Relaxed surfaces of Ga2Se2S (Cc)

Miller indices refer to the conventional cell with roughly a = 6.5 Å, b = 11.4 Å, c = 6.5 Å, beta = 108.8°. A slab's termination, or an adsorbate's site, needn't be the most stable one. Unless it was free, the lattice is the bulk crystal's, which may come from another functional.

A (010) slab (12 Ga, 6 S and 12 Se atoms), relaxed in r2SCAN+rVV10:
30
Lattice="6.5633 0 0 2.126 6.2695 0 0 0 29.4099" pbc="T T F"
Se 2.182 6.2 6.843
S 4.364 3.202 7.116
Ga 6.222 2.103 7.468
Se 5.394 6.204 8.8
Ga 3.346 2.351 8.922
Ga 7.781 5.572 8.936
Se 1.062 3.127 9.118
S 6.536 0.056 10.838
Ga 4.171 5.563 10.826
Se 4.477 3.129 10.942
Se 5.549 6.258 12.721
Ga 3.1 2.411 12.827
S 7.603 3.212 12.829
Ga 6.646 2.38 14.65
Se 8.658 6.216 14.56
Se 4.313 3.081 14.849
Ga 4.427 5.515 14.76
S 3.259 0.078 16.581
Ga 7.445 5.546 16.583
Se 1.205 3.124 16.688
Se 2.259 6.264 18.468
Ga 6.39 2.428 18.584
S 4.317 3.191 18.572
Se 5.407 6.261 20.292
Ga 3.436 2.437 20.474
Ga 7.691 5.485 20.488
Se 1.049 3.07 20.61
Ga 4.003 5.238 21.942
S 6.583 0.068 22.294
Se 4.4 3.065 22.567

A (010) slab (12 Ga, 6 S and 12 Se atoms), relaxed in r2SCAN+rVV10:
30
Lattice="6.5633 0 0 2.126 6.2695 0 0 0 31.0763" pbc="T T F"
Se 3.221 4.785 7.006
S 4.372 0.392 7.951
Ga 5.246 4.886 8.055
Se 6.904 3.171 8.599
Ga 8.175 5.333 8.645
Ga 6.19 2.312 10.733
S 4.081 3.007 10.78
Se 2.411 6.214 10.774
Se 5.369 6.052 12.522
Ga 3.182 2.216 12.633
Ga 7.713 5.398 12.714
Se 7.438 2.983 12.763
Ga 4.137 5.361 14.538
Se 4.407 2.93 14.622
S 8.657 6.196 14.554
Ga 3.074 2.227 16.538
S 7.594 3.061 16.522
Se 5.47 6.065 16.454
Se 8.501 6.118 18.313
Ga 6.65 2.263 18.363
Ga 4.245 5.351 18.443
Se 4.306 2.917 18.555
Se 1.348 3.079 20.303
Ga 7.253 5.447 20.343
S 5.144 6.142 20.297
Ga 7.112 2.198 22.432
Se 5.841 0.036 22.478
Ga 4.183 1.752 23.022
S 5.435 3.526 23.125
Se 2.158 1.65 24.071

A (100) slab (16 Ga, 8 S and 16 Se atoms), relaxed in r2SCAN+rVV10 with the first 12 atoms held:
40
Lattice="6.6202 0 0 0 11.5037 0 0 0 27.1902" pbc="T T F"
Ga 1.254 4.763 12.923
Ga 4.564 6.741 12.923
Ga 4.509 2.816 13.186
Ga 1.199 8.687 13.186
S 3.413 0.997 13.824
S 0.103 10.507 13.824
Se 0.231 2.738 13.859
Se 3.541 8.766 13.859
Se 3.447 4.859 14.005
Se 0.137 6.645 14.005
Ga 3.51 0.989 16.031
Ga 0.2 10.514 16.031
Se 2.374 3.031 7.498
Se 5.684 8.472 7.498
S 5.67 1.005 7.704
S 2.359 10.499 7.704
Ga 1.365 1.043 8.073
Ga 4.675 10.461 8.073
Ga 2.436 3.353 9.845
Ga 5.746 8.151 9.845
Ga 5.53 1.137 10.052
Ga 2.22 10.367 10.052
Se 1.275 1.02 10.707
Se 4.673 3.213 10.728
S 1.111 4.861 10.668
S 4.421 6.643 10.668
Se 1.363 8.291 10.728
Se 4.585 10.483 10.707
Ga 0.34 2.92 16.408
Ga 3.65 8.584 16.408
S 5.707 4.696 16.913
S 2.397 6.808 16.913
Se 2.579 2.928 17.037
Se 5.889 8.576 17.037
Se 5.736 0.914 17.062
Se 2.426 10.59 17.062
Ga 6.396 5.394 18.873
Ga 3.086 6.11 18.873
Se 1.637 4.803 20.121
Se 4.947 6.7 20.121

A (021) slab (12 Ga, 6 S and 12 Se atoms), relaxed in r2SCAN+rVV10 with the first 10 atoms held:
30
Lattice="6.5633 0 0 -1.1556 8.5083 0 0 0 26.0704" pbc="T T F"
Se 4.4 1.064 11.208
Ga 0.17 0.682 11.828
S 2.189 6.184 11.955
Ga 4.249 5.588 12.491
S 1.126 2.526 12.605
Ga 3.186 1.941 13.152
Se 5.463 7.45 13.532
Ga 1.233 6.8 13.859
Se 4.568 3.737 14.059
Se 3.505 0.22 14.862
Se 0.028 5.862 6.806
S 5.45 2.271 7.706
Ga 2 5.571 7.938
S 3.377 7.229 8.037
Ga 0.778 1.818 8.644
Ga 5.363 6.499 8.739
Se 2.234 3.593 9.292
Ga 4.555 2.91 9.679
Se 0.171 8.341 9.767
Se 5.618 4.893 10.555
Se 1.109 5.001 15.441
S 0.077 1.398 16.114
Ga 3.402 4.664 16.113
S 4.484 6.477 16.722
Ga 2.14 0.884 16.853
Ga -0.038 5.96 17.53
Ga 5.793 2.653 17.661
Se 3.381 2.851 17.743
Se 1.188 7.74 18.482
Se 0.174 4.16 19.101

A (13-3) slab (24 Ga, 12 S and 24 Se atoms), relaxed in r2SCAN+rVV10 with the first 20 atoms held:
60
Lattice="11.402 0 0 -3.7632 10.8541 0 0 0 23.7092" pbc="T T F"
Ga 8.221 1.921 10.795
S 2.461 3.43 10.841
Se 6.367 8.665 10.816
S 2.441 8.802 10.803
Ga 4.236 2.113 10.891
Se 10.215 3.33 10.882
Ga 0.698 7.433 10.854
Ga 4.223 7.497 10.861
Se -1.416 8.658 10.864
Se 6.306 3.426 11.002
Se 4.463 0.513 12.729
S 0.538 0.651 12.715
Ga 2.554 4.624 12.707
Se 8.082 0.507 12.776
Ga -1.431 4.816 12.804
Se 4.548 6.033 12.794
S 8.197 6.132 12.754
Ga 6.433 10.135 12.767
Ga -1.444 10.2 12.773
Se 0.639 6.129 12.914
S 2.348 2.68 6.145
Se 2.448 8.409 6.198
Se 6.068 3.502 6.789
Se 10.087 3.428 6.852
Se 6.267 8.936 6.933
S -1.242 8.884 7.004
Ga 4.161 2.342 7.313
Ga 0.575 2.23 7.361
Ga 0.592 7.75 7.4
Ga 4.34 7.762 7.384
S 8.105 6.058 8.811
S 8.115 0.743 8.92
Ga 6.392 4.649 8.852
Ga -1.573 4.687 8.854
Se 0.631 5.925 8.937
Ga -1.301 10.071 8.885
Ga 6.076 10.217 8.922
Se 4.463 0.634 8.957
Se 4.228 5.962 8.954
Se 0.561 0.686 9.163
S 6.331 3.403 14.575
Ga 4.575 2.075 14.663
Se 2.372 3.203 14.676
Se 10.261 3.221 14.66
Ga 8.209 7.25 14.683
Se -1.177 8.745 14.704
Ga 8.07 2.021 14.758
Ga 4.362 7.45 14.817
S 2.397 8.558 14.784
Se 6.364 8.842 14.866
Ga 2.662 10.327 16.003
Ga -1.6 10.565 16.214
Ga -1.18 4.988 16.274
Ga 2.5 5.012 16.274
Se 8.324 0.605 16.649
Se 4.427 0.673 16.654
Se 4.522 6.002 16.713
Se 8.328 6.17 16.802
S 0.621 0.739 17.085
S 0.662 5.633 17.286
